Tetragonal WNi6In from first principles

This crystal was derived from VNi6In (P4/mmm; itself a constructed crystal) by replacing V by W.

We optimised the atoms and lattice with plane-wave r2SCAN in our DFT code, keeping the symmetry. For comparison we relaxed it with PBEsol (our DFT code).

Computing times, on virtual CPUs of a shared AMD EPYC server
Method | k-points | One run
r2SCAN (our DFT code) | 10×10×5 | 60 s on 1 CPU
PBEsol (our DFT code) | 10×10×5 | 34 s on 1 CPU
SCAN (VASP) | 10×10×5 | not given
HSE06 (our DFT code) | 8×8×4 | 79 s on 4 CPUs
One run is the wall time to compute the 8-atom cell from scratch, at fixed geometry with those k-points, plus any analysis of its bands, orbitals and charges, which differs between methods.

The properties listed below are for a state with no moment on Ni. The resistivity is only the part that phonons cause in a perfect, ordered crystal, by the Boltzmann equation with harmonic phonons and no thermal expansion. In tests, half of 74 compounds measured 1.1 to 2 times r2SCAN's value, or 1.2 to 2.1 times PBEsol's, in part from their defects. A quarter measured more, carbides often several times as much, and a few about a third less than was computed. Spin-orbit coupling is left out, and can matter with W: in tests with Ta, W, Re, Ir and Pt, leaving it out put the resistivity 4 to 36% low. The mean over directions is the inverse of the mean conductivity, and is near a polycrystal's value.

Formation energy (eV/atom): r2SCAN gives −0.061, PBEsol gives −0.121
Volume per atom (Å³): r2SCAN gives 12.10, PBEsol gives 11.99
Resistivity from phonons at 300 K (mean over directions), in μΩ cm: r2SCAN gives 49.1, PBEsol gives 45.5
Bulk modulus (GPa): PBEsol gives 214

It has no band gap in r2SCAN, and the states at the Fermi level are mainly Ni d and W d. It has none in HSE06 either.

At 0 K, r2SCAN finds no imaginary vibration in a supercell of 256 atoms.

The crystal is tetragonal (P4/mmm). Its primitive cell in extended XYZ format, in Å:
8
Lattice="3.6416 0 0 0 3.6416 0 0 0 7.2967" pbc="T T T"
W 0 0 0
Ni 1.821 1.821 0
Ni 1.821 1.821 3.648
Ni 0 1.821 1.714
Ni 0 1.821 5.583
Ni 1.821 0 1.714
Ni 1.821 0 5.583
In 0 0 3.648